Relaxed structures from a DFT study of HCl adsorbed on amorphous Si2N2O with 1.7 NH2, 3.4 OH and 3.4 NH per nm²

They can include metastable forms and reference structures, such as a clean host or a free molecule. Learned potentials proposed many of the starting structures, and made any amorphous part.

A slab (ClH25N38O18Si35), relaxed in r2SCAN+rVV10 with the first 43 atoms held:
117
Lattice="10.922 0 0 0.0679 10.7905 0 0 0 29" pbc="T T F"
H 0.708 9.594 5
H 10.115 7.177 5.79
N 0.896 10.101 5.853
H 7.609 5.787 5.981
H 4.85 7.588 6.139
H 3.106 3.447 6.18
H 0.412 4.178 6.151
H 6.426 8.573 6.28
H 3.903 5.499 6.486
H 7.761 3.693 6.649
O 9.733 1.228 6.785
H 4.053 0.94 6.923
N 7.094 8.241 6.956
Si 10.594 10.637 6.956
N 2.712 3.195 7.079
Si 4.576 6.609 7.206
Si 7.427 6.565 7.23
Si 10.137 7.73 7.165
N 9.49 9.339 7.226
N 7.232 0.273 7.261
Si 1.631 9.395 7.302
H 3.095 9.39 7.338
N 7.762 3.068 7.436
Si 1.142 3.917 7.402
H 6.286 0.528 7.525
Si 8.35 1.5 7.583
N 0.922 7.84 7.628
Si 3.59 1.934 7.909
Si 7.85 9.495 7.861
N 6.018 6.035 8.082
N 8.939 6.819 8.06
N 0.775 10.541 8.269
N 3.588 7.161 8.469
O 0.424 2.97 8.571
N 1.164 5.246 8.554
Si 1.85 6.815 8.665
O 4.874 2.335 8.835
O 2.588 1.441 9.069
Si 8.107 3.356 9.133
N 8.503 1.684 9.304
N 9.365 4.446 9.44
Si 9.002 6.091 9.548
Si 0.161 4.258 9.594
Si 1.458 0.439 9.607
N 7.652 9.656 9.614
Si 6.161 5.465 9.728
N 6.687 3.828 9.953
Si 3.834 7.177 10.19
Si 7.765 0.534 10.252
Si 5.571 2.561 10.287
O 10.337 6.603 10.294
N 2.103 7.255 10.348
O 2.45 10.034 10.27
N 7.522 6.308 10.384
O 4.794 5.888 10.496
N 0.431 1.04 10.884
N 6.265 1.104 10.96
O 4.388 8.372 11.149
Si 1.806 8.78 11.068
N 0.134 9.105 11.071
O 4.603 3.355 11.301
N 0.416 4.018 11.324
Si 7.953 9.214 11.331
N 8.798 10.73 11.535
Si 10.418 7.641 11.552
Si 10.464 10.611 11.677
Si 0.827 2.414 11.866
Si 7.989 6.415 12.029
N 8.819 7.914 11.972
N 2.447 2.232 12.329
N 6.633 9.347 12.436
Si 5.923 0.193 12.456
Si 3.677 3.374 12.594
Si 10.732 5.074 12.704
N 0.358 6.742 12.707
N 2.307 8.684 12.721
Si 3.986 8.983 12.667
N 8.974 5.157 12.758
N 4.307 10.696 12.757
O 3.163 4.829 13.075
O 10.9 2.145 13.264
N 6.851 6.455 13.277
O 10.728 10.465 13.303
Si 3.24 1.134 13.422
O 6.594 1.054 13.68
Si 6.447 8.103 13.725
Si 1.366 7.684 13.775
N 4.348 2.445 13.902
O 6.735 3.777 13.949
Si 7.707 5.083 14
N 4.775 8.231 13.964
Si 0.325 0.871 14.231
N 0.598 4.567 14.153
Si 6.008 2.388 14.41
Si 2.231 5.03 14.423
H 4.262 7.494 14.44
N 2.01 0.687 14.527
H 0.34 3.661 14.513
H 10.763 9.084 14.539
N 2.342 6.681 14.778
O 0.496 8.477 14.908
O 7.362 8.495 15.02
H 2.283 10.771 15.225
H 3.341 3.352 15.325
H 7.805 7.739 15.429
N 8.372 5.371 15.536
H 9.378 5.443 15.601
H 9.54 0.895 15.666
O 10.5 0.963 15.661
O 2.868 4.146 15.663
H 2.212 6.92 15.755
N 6.296 2.186 16.07
H 4.131 4.942 16.337
H 7.973 4.948 16.359
H 6.172 1.276 16.487
H 6.081 2.924 16.723
Cl 5.216 5.592 16.771

A slab (ClH25N38O18Si35), relaxed in r2SCAN+rVV10 with the first 43 atoms held:
117
Lattice="10.922 0 0 0.0679 10.7905 0 0 0 29" pbc="T T F"
H 0.708 9.594 5
H 10.115 7.177 5.79
N 0.896 10.101 5.853
H 7.609 5.787 5.981
H 4.85 7.588 6.139
H 3.106 3.447 6.18
H 0.412 4.178 6.151
H 6.426 8.573 6.28
H 3.903 5.499 6.486
H 7.761 3.693 6.649
O 9.733 1.228 6.785
H 4.053 0.94 6.923
N 7.094 8.241 6.956
Si 10.594 10.637 6.956
N 2.712 3.195 7.079
Si 4.576 6.609 7.206
Si 7.427 6.565 7.23
Si 10.137 7.73 7.165
N 9.49 9.339 7.226
N 7.232 0.273 7.261
Si 1.631 9.395 7.302
H 3.095 9.39 7.338
N 7.762 3.068 7.436
Si 1.142 3.917 7.402
H 6.286 0.528 7.525
Si 8.35 1.5 7.583
N 0.922 7.84 7.628
Si 3.59 1.934 7.909
Si 7.85 9.495 7.861
N 6.018 6.035 8.082
N 8.939 6.819 8.06
N 0.775 10.541 8.269
N 3.588 7.161 8.469
O 0.424 2.97 8.571
N 1.164 5.246 8.554
Si 1.85 6.815 8.665
O 4.874 2.335 8.835
O 2.588 1.441 9.069
Si 8.107 3.356 9.133
N 8.503 1.684 9.304
N 9.365 4.446 9.44
Si 9.002 6.091 9.548
Si 0.161 4.258 9.594
Si 1.458 0.441 9.606
N 7.657 9.656 9.613
Si 6.168 5.469 9.734
N 6.687 3.83 9.954
Si 3.838 7.174 10.183
Si 7.766 0.535 10.255
Si 5.567 2.566 10.289
O 10.341 6.615 10.279
N 2.105 7.256 10.346
O 2.454 10.038 10.265
N 7.527 6.312 10.405
O 4.798 5.89 10.501
N 0.431 1.038 10.883
N 6.265 1.106 10.963
O 4.396 8.378 11.123
Si 1.817 8.783 11.059
N 0.147 9.109 11.095
O 4.588 3.362 11.291
N 0.425 4.019 11.316
Si 7.958 9.206 11.326
Si 10.433 7.634 11.547
N 8.8 10.726 11.537
Si 10.465 10.617 11.68
Si 0.832 2.42 11.858
N 8.84 7.919 11.98
Si 8.015 6.419 12.054
N 2.447 2.222 12.318
N 6.63 9.329 12.419
Si 5.928 0.177 12.451
Si 3.675 3.37 12.597
Si 4.011 8.971 12.648
Si 10.74 5.053 12.712
N 0.376 6.721 12.691
N 2.331 8.668 12.707
N 8.989 5.147 12.756
N 4.311 10.681 12.752
O 3.167 4.814 13.111
O 10.881 2.157 13.24
O 10.722 10.492 13.324
Si 3.245 1.126 13.409
N 6.926 6.479 13.351
O 6.607 1.012 13.686
Si 1.419 7.63 13.727
O 6.725 3.731 13.761
Si 6.46 8.119 13.754
N 4.361 2.418 13.875
N 4.779 8.194 13.938
Si 7.705 5.019 13.99
N 0.615 4.546 14.141
Si 0.328 0.925 14.236
Si 6.02 2.381 14.344
H 10.962 9.266 14.273
H 4.261 7.45 14.395
N 2.009 0.702 14.518
Si 2.241 4.983 14.478
H 0.24 3.771 14.663
N 2.329 6.659 14.791
O 0.513 8.554 14.778
O 7.234 8.654 15.074
H 2.214 0.047 15.264
H 3.336 3.357 15.462
H 7.972 8.191 15.493
N 8.169 4.989 15.598
H 9.559 0.897 15.693
O 10.514 1.005 15.669
O 2.822 4.136 15.731
H 2.245 6.922 15.766
H 10.628 8.079 15.792
N 6.356 2.276 16.014
H 8.819 5.64 16.016
H 8.03 4.148 16.138
H 6.305 1.361 16.439
H 5.984 2.972 16.644
Cl 9.775 7.668 16.843

A slab (ClH25N38O18Si35), relaxed in r2SCAN+rVV10 with the first 43 atoms held:
117
Lattice="10.922 0 0 0.0679 10.7905 0 0 0 29" pbc="T T F"
H 0.708 9.594 5
H 10.115 7.177 5.79
N 0.896 10.101 5.853
H 7.609 5.787 5.981
H 4.85 7.588 6.139
H 3.106 3.447 6.18
H 0.412 4.178 6.151
H 6.426 8.573 6.28
H 3.903 5.499 6.486
H 7.761 3.693 6.649
O 9.733 1.228 6.785
H 4.053 0.94 6.923
N 7.094 8.241 6.956
Si 10.594 10.637 6.956
N 2.712 3.195 7.079
Si 4.576 6.609 7.206
Si 7.427 6.565 7.23
Si 10.137 7.73 7.165
N 9.49 9.339 7.226
N 7.232 0.273 7.261
Si 1.631 9.395 7.302
H 3.095 9.39 7.338
N 7.762 3.068 7.436
Si 1.142 3.917 7.402
H 6.286 0.528 7.525
Si 8.35 1.5 7.583
N 0.922 7.84 7.628
Si 3.59 1.934 7.909
Si 7.85 9.495 7.861
N 6.018 6.035 8.082
N 8.939 6.819 8.06
N 0.775 10.541 8.269
N 3.588 7.161 8.469
O 0.424 2.97 8.571
N 1.164 5.246 8.554
Si 1.85 6.815 8.665
O 4.874 2.335 8.835
O 2.588 1.441 9.069
Si 8.107 3.356 9.133
N 8.503 1.684 9.304
N 9.365 4.446 9.44
Si 9.002 6.091 9.548
Si 0.161 4.258 9.594
Si 1.456 0.444 9.609
N 7.652 9.66 9.612
Si 6.165 5.462 9.728
N 6.687 3.827 9.953
Si 3.83 7.159 10.186
Si 7.765 0.542 10.257
Si 5.564 2.566 10.289
O 10.33 6.615 10.293
N 2.103 7.256 10.346
O 2.451 10.024 10.259
N 7.521 6.31 10.393
O 4.794 5.879 10.495
N 0.436 1.045 10.886
N 6.262 1.107 10.96
Si 1.777 8.781 11.049
N 0.115 9.114 11.059
O 4.418 8.334 11.165
O 4.587 3.356 11.29
N 0.415 4.022 11.325
Si 7.961 9.22 11.318
N 8.796 10.735 11.538
Si 10.415 7.646 11.556
Si 10.467 10.626 11.688
Si 0.837 2.421 11.884
Si 8.003 6.422 12.036
N 8.818 7.926 11.981
N 2.453 2.218 12.349
N 6.626 9.347 12.417
Si 5.929 0.211 12.461
Si 3.687 3.359 12.607
Si 3.945 9.038 12.589
Si 10.739 5.077 12.722
N 0.365 6.749 12.697
N 2.297 8.693 12.697
N 8.97 5.18 12.781
N 4.311 10.7 12.756
O 3.198 4.819 13.093
O 10.887 2.146 13.261
N 6.863 6.506 13.299
O 10.745 10.47 13.304
Si 3.248 1.141 13.482
O 6.622 1.04 13.681
Si 6.495 8.139 13.707
O 6.76 3.748 13.808
Si 1.369 7.681 13.775
N 4.383 2.426 13.888
Si 7.673 5.076 14.009
N 4.729 8.233 13.977
N 0.635 4.577 14.141
Si 0.325 0.884 14.248
H 4.226 7.365 14.23
Si 6.037 2.393 14.391
Si 2.27 5.019 14.456
N 2.001 0.71 14.561
H 0.321 3.744 14.612
H 10.777 9.084 14.563
N 2.4 6.698 14.737
H 4.596 8.902 14.817
O 0.51 8.465 14.909
O 7.212 8.547 15.095
H 2.269 0.161 15.375
H 3.345 3.399 15.523
N 8.06 5.24 15.633
H 6.716 9.198 15.632
H 9.514 0.927 15.665
O 10.474 0.976 15.661
O 2.836 4.197 15.729
H 2.324 6.955 15.717
N 6.394 2.318 16.047
H 8.537 6.06 15.977
H 8.223 4.427 16.207
Cl 4.72 10.248 16.172
H 6.037 1.494 16.522
H 6.218 3.143 16.605
